Relaxed structures from a DFT study of interstitial O in a stack of amorphous Al2O3 between Mo(110) electrodes

They can include metastable forms and reference structures, such as a clean host or a free molecule. Learned potentials proposed many of the starting structures, and made any amorphous part.

A periodic cell (Al66Mo80O100), relaxed in r2SCAN:
246
Lattice="10.3305 0 0 -0.961 10.8722 0 0.2817 -0.5914 27.2371" pbc="T T T"
Mo 1.272 0.701 0.01
Mo 8.958 1.392 0.044
Mo 8.757 4.153 0.001
Mo 0.845 6.11 0.002
Mo 8.562 6.82 0.012
Mo 3.211 8.165 -0.002
Mo 5.494 10.542 0.044
Mo 3.65 2.781 0.057
Mo 6.096 4.936 0.084
Mo 2.493 1.787 2.145
Mo -0.283 5.095 2.093
Mo -0.597 7.889 2.141
Mo 7.037 8.62 2.094
Mo 1.781 9.942 2.146
Mo 7.776 0.471 2.191
Mo 5.109 1.151 2.186
Mo -0.12 2.464 2.181
Mo 7.537 3.133 2.186
Mo 4.894 3.868 2.157
Mo 2.29 4.504 2.158
Mo 7.32 5.901 2.161
Mo 4.654 6.59 2.204
Mo 2.027 7.195 2.15
Mo 4.385 9.313 2.15
Mo -0.865 10.619 2.199
Mo 8.659 6.725 4.147
Mo 3.911 0.122 4.4
Mo 1.295 0.755 4.429
Mo 8.967 1.438 4.428
Mo 6.317 2.164 4.404
Mo 3.678 2.827 4.419
Mo 1.06 3.458 4.373
Mo 8.752 4.151 4.402
Mo 6.09 4.854 4.404
Mo 3.465 5.532 4.411
Mo 0.851 6.195 4.371
Mo 5.818 7.613 4.421
Mo 3.215 8.272 4.409
Mo 0.586 8.926 4.399
Mo 8.24 9.633 4.418
Mo 5.587 10.324 4.419
O 7.744 7.811 5.508
Mo 5.13 1.142 6.649
Mo 2.255 4.557 6.632
Mo -0.358 5.168 6.562
Mo 4.624 6.628 6.64
Mo -0.615 7.941 6.637
Mo 7.75 0.516 6.682
Mo 2.474 1.827 6.676
Mo -0.142 2.502 6.65
Mo 7.554 3.222 6.658
Mo 4.884 3.849 6.683
Mo 7.227 5.864 6.657
Mo 1.963 7.255 6.657
Mo 4.323 9.317 6.687
Mo 1.743 9.956 6.673
Mo 9.441 10.677 6.663
Mo 6.822 8.813 6.927
Mo 8.517 6.882 8.646
Mo 3.352 5.478 8.733
Mo 3.867 0.11 8.843
Mo 9.139 1.502 8.813
Mo 3.713 2.792 8.829
Mo 6.001 4.938 8.846
Mo 5.732 7.587 8.818
Mo 0.488 8.986 8.785
Mo 1.337 0.739 8.923
Mo 6.259 2.14 8.937
Mo 0.96 3.634 8.882
Mo 8.785 4.249 8.862
Mo 0.675 6.286 8.932
Mo 3.139 8.139 8.902
Mo 8.211 9.651 9.027
Mo 5.596 10.489 9.021
O 7.178 3.723 9.998
O 2.695 4.061 10.238
O 9.798 3.081 10.295
O 1.318 7.713 10.42
O 4.344 7.782 10.799
O 3.928 -0.209 11.04
O 1.163 1.031 11.044
Al 7.809 0.56 11.108
Al 4.962 1.403 11.149
Al 8.281 7.741 11.058
O 5.506 5 11.232
Al 4.398 9.544 11.215
Al 9.464 10.451 11.168
Al 5.305 6.624 11.694
Al 6.915 4.02 11.755
O 3.453 1.999 11.92
O 7.981 2.225 11.919
Al 2.594 3.49 11.9
Al 2.517 0.384 12.016
O 6.928 7.265 12.092
Al 0.792 8.043 12.101
Al 9.57 3.237 12.186
O 8.525 4.747 12.163
O 0.474 9.751 12.2
O 9.066 -0.091 12.332
O 9.508 7.336 12.399
O 0.957 3.69 12.554
O 5.871 1.076 12.748
O 4.013 9.488 12.982
O 6.287 3.539 13.394
O 3.253 4.181 13.414
Al 8.957 5.913 13.393
O 4.869 6.947 13.403
O 1.839 7.625 13.531
Al 7.395 2.113 13.637
O 2.966 0.275 13.773
Al 6.582 7.412 13.848
Al 4.777 0.28 13.886
Al 3.578 8.066 13.864
O 9.035 2.919 14.012
Al 7.906 10.375 14.023
Al 1.571 4.348 14.205
Al 4.76 3.726 14.273
O 0.116 5.603 14.283
O 6.981 8.973 14.304
O 7.604 6.141 14.551
O 7.741 0.727 14.724
O 10.42 -0.28 14.931
Al 1.872 -0.102 15.098
O 4.574 2.169 15.112
Al 1.151 6.833 15.05
O 1.019 3.136 15.303
O 5.158 5.087 15.365
O 2.369 5.606 15.374
O 4.378 10.453 15.369
O 3.782 7.885 15.611
Al 9.555 3.283 15.707
O 1.658 9.362 15.879
Al 3.91 6.145 16.029
Al 6.923 -0.094 16.136
Al 6.809 5.341 16.154
O 2.062 1.157 16.307
O 7.888 3.841 16.262
Al 9.858 -0.018 16.63
Al 3.74 1.635 16.568
Al 3.509 9.47 16.646
O 0.432 7.104 16.662
O 7.452 9.901 16.722
O 9.741 1.756 16.899
Al 1.375 2.727 17.1
O 6.694 6.879 17.068
O 6.786 1.247 17.302
O 0.197 4.17 17.253
Al 0.841 8.684 17.389
O 4.24 0.295 17.562
Al 6.708 8.521 17.646
O 5.19 9.536 17.559
O -0.281 10.034 17.601
O 3.165 2.931 17.68
Al 6.97 2.966 17.66
O 5.989 4.399 17.709
O 4.012 6.215 17.731
Al 0.395 5.752 17.901
O 2.6 8.686 18.09
Al 5.713 0.324 18.638
Al 9.522 1.945 18.691
Al 5.307 5.577 18.845
O 8.272 3.171 18.924
O 1.731 6.206 18.985
Al 3.245 7.209 18.991
O 0.859 2.355 19.066
O 9.374 0.286 19.199
O 9.529 5.967 19.168
O 0.35 8.442 19.189
O 5.569 2.17 19.253
Al 3.992 2.978 19.253
O 7.349 8.562 19.313
Al -0.556 9.96 19.449
Al 2.196 9.665 19.642
Al 8.381 4.785 19.682
O 4.936 7.197 19.742
O 3.984 4.633 19.841
O 3.752 10.308 19.944
O 1.882 -0.051 20.038
O 6.926 0.283 20.047
O 6.72 5.342 20.062
Al 0.8 7.043 20.298
Al 7.398 10.135 20.373
Al 1.59 1.63 20.504
Al 6.45 7.61 20.629
O 2.349 8.171 20.586
O 3.258 2.144 20.669
Al 6.52 1.875 20.885
O 9.037 9.837 21.152
O 9.105 4.584 21.337
Al 3.233 5.045 21.41
Al 4.741 10.083 21.389
O 8.124 2.02 21.485
O 6.285 9.173 21.465
O 5.662 3.313 21.617
O -0.353 7.464 21.617
O 1.915 6.143 21.666
O 0.58 2.047 21.949
Al 6.182 5 21.923
O 7.291 6.631 21.998
O 5.413 0.866 22.15
Al 9.352 2.984 22.1
O 4.615 5.869 22.136
Al 4.21 2.44 22.239
Al 9.003 6.15 22.151
Al 2.636 7.728 22.355
O 3.9 8.97 22.494
O 2.947 3.746 22.564
Al -0.457 9.068 22.577
O 1.379 -0.287 23.417
O 1.219 8.306 23.48
Al 0.677 1.31 23.64
O 8.397 8.866 23.632
O 9.269 3.481 23.785
O 6.169 4.739 23.766
O 8.946 6.14 23.891
O 9.292 0.935 24.036
O 4.384 2.185 24.012
Al 4.778 5.991 23.952
O 5.843 7.422 24.025
O 5.753 10.238 23.978
Al 5.491 0.717 24.066
O 3.318 7.143 24.064
Al 7.591 7.304 24.116
Al 4.608 8.788 24.193
Al 7.485 10.268 24.227
Al 2.384 3.929 24.261
O 1.175 5.286 24.44
O 6.724 1.966 24.696
O 1.481 2.476 24.69
Al 1.509 9.816 24.704
O 3.311 10.251 24.684
Al 5.488 3.425 24.85
O 3.904 4.668 24.892
Al 9.753 4.859 24.889
Al 1.661 7.019 24.861
Al 8.468 2.338 24.952
O 7.754 7.411 25.924
O 4.922 8.48 26.023
O 7.527 10.134 25.983
Mo 1.319 2.747 27.007
Mo 4.176 -0.396 27.084
Mo 3.781 4.961 27.082
Mo 0.888 8.356 27.126
Mo 6.581 1.678 27.157
Mo 6.098 7.033 27.184
Mo 8.615 8.922 27.2

A periodic cell (Al66Mo80O100), relaxed in r2SCAN:
246
Lattice="10.3305 0 0 -0.961 10.8722 0 0.2817 -0.5914 27.2371" pbc="T T T"
Mo 1.271 0.748 -0.002
Mo 8.937 1.441 0.016
Mo 8.727 4.207 0.017
Mo 0.822 6.153 0.043
Mo 8.546 6.87 0.046
Mo 5.452 10.595 -0.001
Mo 3.631 2.833 0.054
Mo 6.093 4.972 0.079
Mo 7.72 0.555 2.096
Mo 2.477 1.818 2.143
Mo 7 8.662 2.069
Mo 4.356 9.333 2.125
Mo 1.751 9.958 2.141
Mo 5.075 1.183 2.169
Mo -0.147 2.521 2.174
Mo 7.514 3.188 2.188
Mo 4.879 3.895 2.154
Mo 2.254 4.534 2.179
Mo -0.352 5.181 2.179
Mo 7.304 5.952 2.216
Mo 4.627 6.6 2.193
Mo 1.993 7.218 2.166
Mo -0.639 7.923 2.185
Mo -0.877 10.667 2.15
Mo 8.107 9.807 4.176
Mo 3.91 0.137 4.398
Mo 1.3 0.767 4.404
Mo 8.957 1.493 4.413
Mo 6.318 2.179 4.386
Mo 3.679 2.828 4.42
Mo 1.058 3.472 4.385
Mo 8.734 4.218 4.421
Mo 6.087 4.875 4.424
Mo 3.459 5.532 4.41
Mo 0.828 6.211 4.412
Mo 8.486 6.901 4.366
Mo 5.819 7.611 4.396
Mo 3.184 8.291 4.406
Mo 0.632 8.925 4.4
Mo 5.575 10.324 4.375
O 8.787 8.806 5.708
Mo 5.145 1.1 6.632
Mo -0.13 2.458 6.642
Mo 2.279 4.514 6.648
Mo -0.325 5.124 6.606
Mo 4.677 6.593 6.613
Mo 7.748 0.482 6.655
Mo 2.49 1.791 6.674
Mo 7.565 3.172 6.653
Mo 4.917 3.819 6.683
Mo 7.278 5.838 6.66
Mo 2.071 7.192 6.686
Mo 6.981 8.631 6.695
Mo 4.385 9.282 6.654
Mo 1.781 9.916 6.681
Mo -0.877 10.62 6.668
Mo -0.404 7.719 6.85
Mo 3.422 5.444 8.74
Mo 8.563 6.782 8.703
Mo 5.819 7.574 8.747
Mo 3.905 0.079 8.824
Mo 9.158 1.432 8.791
Mo 3.746 2.75 8.83
Mo 1.375 0.705 8.904
Mo 6.299 2.093 8.932
Mo 0.999 3.567 8.887
Mo 8.819 4.178 8.873
Mo 6.021 4.902 8.879
Mo 3.244 8.123 8.877
Mo 0.562 8.922 8.856
Mo 5.662 10.378 8.933
Mo 8.283 9.565 9.013
Mo 0.776 6.181 9.063
O 7.206 3.675 10.005
O 2.718 4.048 10.244
O 9.824 3.002 10.297
O 1.34 7.626 10.49
O 4.358 7.749 10.793
O 3.992 -0.231 11.03
O 1.195 0.994 11.025
Al 7.834 0.521 11.065
Al 4.992 1.387 11.148
Al 8.291 7.747 11.082
O 5.538 4.968 11.212
Al 4.453 9.508 11.197
Al 9.49 10.426 11.159
Al 5.325 6.594 11.673
Al 6.941 3.984 11.756
O 3.472 1.973 11.901
O 7.994 2.183 11.918
Al 2.612 3.462 11.902
Al 2.554 0.351 11.992
O 6.939 7.235 12.089
Al 0.798 8.013 12.14
Al 9.586 3.195 12.188
O 8.549 4.713 12.162
O 0.503 9.725 12.191
O 9.083 -0.128 12.314
O 9.505 7.329 12.433
O 0.973 3.655 12.553
O 5.884 1.044 12.747
O 4.043 9.438 12.969
O 6.298 3.511 13.388
O 3.269 4.156 13.412
Al 8.968 5.883 13.396
O 4.882 6.904 13.388
Al 7.4 2.077 13.631
O 1.849 7.601 13.555
O 2.996 0.246 13.758
Al 6.591 7.379 13.845
Al 4.803 0.203 13.858
Al 3.596 8.021 13.858
O 9.042 2.888 14.011
Al 7.919 10.347 14.01
Al 1.587 4.321 14.204
Al 4.778 3.715 14.281
O 0.132 5.573 14.281
O 6.999 8.941 14.289
O 7.616 6.112 14.549
O 7.754 0.697 14.718
O 10.438 -0.299 14.917
Al 1.893 -0.115 15.087
O 4.593 2.185 15.143
Al 1.162 6.799 15.062
O 1.024 3.118 15.301
O 5.175 5.083 15.362
O 2.384 5.578 15.379
O 4.392 10.436 15.366
O 3.8 7.865 15.608
Al 9.561 3.267 15.702
O 1.674 9.354 15.882
Al 3.923 6.128 16.037
Al 6.933 -0.103 16.14
Al 6.821 5.333 16.157
O 2.073 1.144 16.296
O 7.897 3.829 16.26
Al 9.871 -0.031 16.613
Al 3.748 1.628 16.571
Al 3.518 9.457 16.644
O 0.443 7.09 16.664
O 7.463 9.889 16.714
O 9.751 1.741 16.892
Al 1.379 2.712 17.097
O 6.711 6.877 17.058
O 6.795 1.239 17.305
O 0.205 4.157 17.251
Al 0.849 8.675 17.387
O 4.248 0.283 17.558
Al 6.718 8.514 17.642
O 5.2 9.529 17.559
O -0.276 10.024 17.598
O 3.159 2.916 17.687
Al 6.975 2.96 17.654
O 6 4.398 17.706
O 4.018 6.203 17.738
Al 0.396 5.738 17.907
O 2.607 8.675 18.091
Al 5.716 0.323 18.639
Al 9.524 1.935 18.681
O 8.275 3.158 18.922
Al 5.306 5.557 18.856
O 1.729 6.198 18.992
Al 3.247 7.199 18.994
O 0.857 2.344 19.067
O 9.374 0.281 19.197
O 9.519 5.958 19.16
O 0.352 8.436 19.187
O 5.559 2.168 19.254
Al 3.979 2.967 19.262
O 7.347 8.566 19.316
Al -0.557 9.953 19.445
Al 2.199 9.661 19.639
Al 8.379 4.772 19.684
O 4.942 7.185 19.745
O 3.973 4.625 19.844
O 3.754 10.307 19.944
O 1.881 -0.059 20.039
O 6.926 0.294 20.052
O 6.712 5.296 20.067
Al 0.8 7.042 20.303
Al 7.396 10.143 20.373
Al 1.579 1.621 20.509
Al 6.443 7.629 20.633
O 2.353 8.168 20.585
O 3.245 2.137 20.678
Al 6.508 1.884 20.889
O 9.035 9.842 21.151
O 9.111 4.592 21.338
Al 3.22 5.045 21.411
Al 4.736 10.094 21.394
O 8.106 2.039 21.504
O 6.281 9.187 21.469
O 5.639 3.313 21.622
O -0.357 7.47 21.617
O 1.905 6.146 21.671
Al 6.169 5.001 21.915
O 0.57 2.053 21.954
O 7.28 6.635 21.975
Al 9.345 2.996 22.108
O 4.601 5.873 22.134
Al 8.99 6.16 22.148
O 5.402 0.87 22.155
Al 4.192 2.442 22.245
Al 2.631 7.732 22.358
O 3.893 8.977 22.494
O 2.93 3.75 22.567
Al -0.461 9.077 22.577
O 1.37 -0.271 23.419
O 1.212 8.319 23.482
Al 0.673 1.329 23.65
O 8.389 8.887 23.633
O 9.26 3.512 23.789
O 6.157 4.747 23.762
Al 4.77 6 23.948
O 8.929 6.163 23.89
O 9.286 0.965 24.045
O 4.371 2.193 24.015
O 5.839 7.431 24.008
O 5.744 10.251 23.979
Al 5.482 0.73 24.071
O 3.311 7.152 24.066
Al 7.585 7.329 24.124
Al 4.603 8.795 24.189
Al 7.478 10.295 24.218
Al 2.365 3.95 24.262
O 1.159 5.309 24.438
O 6.713 1.986 24.699
O 1.468 2.499 24.701
Al 1.501 9.83 24.7
O 3.304 10.261 24.685
Al 5.466 3.443 24.847
O 3.891 4.68 24.894
Al 9.741 4.891 24.9
Al 1.656 7.032 24.87
Al 8.456 2.378 24.953
O 7.738 7.435 25.928
O 4.92 8.47 26.011
O 7.513 10.166 25.974
Mo 1.28 2.814 27.039
Mo 4.146 -0.353 27.064
Mo 6.547 1.729 27.122
Mo 3.755 4.987 27.1
Mo 0.868 8.393 27.133
Mo 6.08 7.031 27.173
Mo 3.474 7.619 27.232
Mo 8.601 8.954 27.187

A periodic cell (Al66Mo80O100), relaxed in r2SCAN:
246
Lattice="10.3305 0 0 -0.961 10.8722 0 0.2817 -0.5914 27.2371" pbc="T T T"
Mo 1.238 0.756 0.002
Mo 3.624 2.824 0.047
Mo 8.71 4.209 0.018
Mo 8.522 6.885 0.022
Mo 5.455 10.589 0.036
Mo 8.917 1.438 0.05
Mo 6.097 4.988 0.07
Mo 4.865 3.907 2.126
Mo 2.22 4.561 2.122
Mo 4.603 6.639 2.146
Mo 1.927 7.306 2.083
Mo 7.003 8.662 2.117
Mo 4.353 9.368 2.127
Mo 1.741 9.995 2.12
Mo 7.764 0.516 2.187
Mo 5.091 1.199 2.188
Mo 2.473 1.837 2.151
Mo -0.15 2.524 2.187
Mo 7.505 3.187 2.205
Mo -0.383 5.192 2.16
Mo 7.274 5.943 2.2
Mo -0.671 7.937 2.165
Mo -0.876 10.671 2.183
Mo 3.297 5.739 4.172
Mo 3.919 0.16 4.401
Mo 1.289 0.789 4.422
Mo 8.97 1.477 4.429
Mo 6.347 2.156 4.426
Mo 3.665 2.829 4.391
Mo 1.042 3.5 4.372
Mo 8.724 4.206 4.409
Mo 6.089 4.871 4.414
Mo 0.769 6.256 4.367
Mo 8.466 6.931 4.372
Mo 5.821 7.636 4.388
Mo 3.179 8.334 4.387
Mo 0.56 8.969 4.399
Mo 8.235 9.645 4.417
Mo 5.601 10.328 4.398
O 4.224 4.566 5.45
Mo -0.119 2.503 6.649
Mo 2.257 4.569 6.648
Mo -0.351 5.185 6.567
Mo 7.28 5.874 6.617
Mo 1.988 7.256 6.632
Mo -0.627 7.928 6.616
Mo 7.046 8.647 6.613
Mo 4.394 9.282 6.633
Mo -0.86 10.661 6.633
Mo 7.796 0.457 6.682
Mo 5.17 1.087 6.666
Mo 2.509 1.804 6.721
Mo 7.618 3.18 6.688
Mo 4.684 6.638 6.665
Mo 1.769 9.946 6.663
Mo 5.05 3.724 7.021
Mo 8.528 6.849 8.627
Mo 3.344 5.495 8.728
Mo 5.769 7.575 8.736
Mo 3.939 0.038 8.833
Mo 9.168 1.44 8.831
Mo 0.521 8.967 8.78
Mo 1.378 0.709 8.911
Mo 3.741 2.743 8.9
Mo 0.992 3.628 8.868
Mo 8.813 4.216 8.879
Mo 0.712 6.268 8.909
Mo 3.152 8.12 8.893
Mo 5.675 10.338 8.943
Mo 6.345 2.01 9.019
Mo 6.063 4.91 8.978
Mo 8.264 9.596 8.966
O 7.243 3.656 10.039
O 2.71 4.036 10.245
O 9.829 3.035 10.295
O 1.362 7.701 10.406
O 4.369 7.722 10.755
O 4.001 -0.238 11.05
O 1.191 0.997 11.028
Al 8.312 7.709 11.031
Al 7.843 0.519 11.084
Al 9.486 10.418 11.145
Al 5.013 1.376 11.189
O 5.554 4.931 11.231
Al 4.451 9.482 11.175
Al 5.352 6.575 11.639
Al 6.96 3.951 11.786
O 3.472 1.972 11.888
Al 2.615 3.464 11.908
Al 2.553 0.35 11.988
O 8.012 2.174 11.952
O 6.96 7.23 12.064
Al 0.82 8.012 12.085
Al 9.599 3.194 12.197
O 8.559 4.705 12.171
O 0.506 9.721 12.175
O 9.089 -0.146 12.316
O 9.538 7.305 12.379
O 0.981 3.65 12.566
O 5.892 1.022 12.778
O 4.06 9.39 12.951
O 6.309 3.497 13.413
O 3.279 4.155 13.416
Al 8.987 5.889 13.384
O 4.9 6.878 13.354
O 1.86 7.586 13.517
Al 7.419 2.075 13.667
Al 4.818 0.121 13.832
O 3.015 0.232 13.752
Al 6.603 7.37 13.819
Al 3.606 7.973 13.835
O 9.057 2.891 14.029
Al 7.928 10.332 14.012
Al 1.598 4.325 14.213
Al 4.787 3.727 14.301
O 0.142 5.58 14.281
O 6.998 8.931 14.28
O 7.634 6.118 14.537
O 7.776 0.686 14.733
O 10.449 -0.306 14.913
Al 1.904 -0.12 15.082
Al 1.168 6.814 15.051
O 4.603 2.241 15.206
O 1.036 3.127 15.315
O 5.19 5.111 15.361
O 2.393 5.593 15.374
O 4.401 10.435 15.365
O 3.812 7.864 15.588
Al 9.569 3.281 15.715
O 1.675 9.338 15.869
Al 3.929 6.134 16.043
Al 6.94 -0.105 16.148
Al 6.832 5.343 16.155
O 2.075 1.138 16.293
O 7.896 3.832 16.263
Al 9.879 -0.028 16.608
Al 3.743 1.635 16.584
Al 3.524 9.453 16.638
O 0.443 7.09 16.659
O 7.474 9.885 16.713
O 9.76 1.744 16.896
Al 1.371 2.704 17.108
O 6.729 6.879 17.063
O 6.805 1.236 17.316
O 0.194 4.159 17.255
Al 0.849 8.673 17.383
O 4.251 0.278 17.554
Al 6.728 8.514 17.644
O 5.206 9.525 17.555
O -0.269 10.028 17.595
O 3.138 2.907 17.711
Al 6.967 2.964 17.652
O 5.997 4.404 17.712
O 4.021 6.212 17.742
Al 0.396 5.741 17.904
O 2.607 8.675 18.084
Al 5.715 0.323 18.64
Al 9.511 1.933 18.685
O 8.267 3.163 18.922
Al 5.304 5.561 18.862
O 1.729 6.199 18.988
Al 3.244 7.204 18.999
O 0.842 2.344 19.076
O 9.366 0.275 19.191
O 9.527 5.96 19.169
O 0.35 8.437 19.183
O 5.552 2.167 19.256
Al 3.973 2.969 19.272
O 7.348 8.562 19.32
Al -0.559 9.955 19.441
Al 2.197 9.663 19.634
Al 8.378 4.776 19.686
O 3.971 4.628 19.85
O 4.938 7.187 19.752
O 3.752 10.306 19.942
O 1.879 -0.056 20.037
O 6.921 0.293 20.057
O 6.714 5.314 20.076
Al 0.788 7.037 20.297
Al 7.394 10.14 20.373
Al 1.571 1.622 20.514
Al 6.441 7.624 20.634
O 2.352 8.166 20.576
O 3.237 2.139 20.686
Al 6.501 1.887 20.89
O 9.034 9.847 21.148
O 9.104 4.595 21.342
Al 3.214 5.048 21.415
Al 4.736 10.096 21.392
O 8.101 2.044 21.499
O 6.278 9.183 21.469
O 5.633 3.319 21.626
O -0.368 7.472 21.612
O 1.898 6.149 21.67
Al 6.163 5.004 21.927
O 0.562 2.057 21.957
O 7.273 6.641 21.996
Al 9.336 2.997 22.11
O 4.594 5.876 22.142
O 5.396 0.875 22.152
Al 4.184 2.446 22.248
Al 8.986 6.161 22.151
Al 2.629 7.736 22.349
O 3.888 8.983 22.493
O 2.919 3.753 22.571
Al -0.466 9.081 22.573
O 1.365 -0.264 23.417
O 1.205 8.327 23.46
O 8.381 8.894 23.626
Al 0.664 1.332 23.65
O 9.247 3.51 23.793
O 6.149 4.751 23.773
O 8.921 6.167 23.892
O 9.278 0.966 24.043
O 4.363 2.193 24.018
Al 4.758 6.005 23.957
O 5.822 7.438 24.019
O 5.741 10.257 23.97
Al 5.48 0.735 24.065
O 3.297 7.16 24.066
Al 7.571 7.336 24.108
Al 4.597 8.809 24.189
Al 7.472 10.298 24.225
Al 2.352 3.955 24.265
O 1.144 5.313 24.445
O 6.706 1.986 24.704
O 1.458 2.501 24.705
Al 1.498 9.835 24.692
O 3.296 10.277 24.68
Al 1.633 7.047 24.849
Al 5.456 3.439 24.852
O 3.881 4.679 24.89
Al 9.719 4.889 24.9
Al 8.45 2.369 24.961
O 7.729 7.468 25.914
O 4.911 8.517 26.018
O 7.498 10.183 25.983
Mo 1.255 2.823 27.031
Mo 4.142 -0.344 27.074
Mo 3.73 5.03 27.085
Mo 0.827 8.431 27.092
Mo 6.546 1.724 27.155
Mo 1.06 5.583 27.23
Mo 6.087 7.074 27.178
Mo 3.437 7.613 27.189
Mo 8.584 8.968 27.195
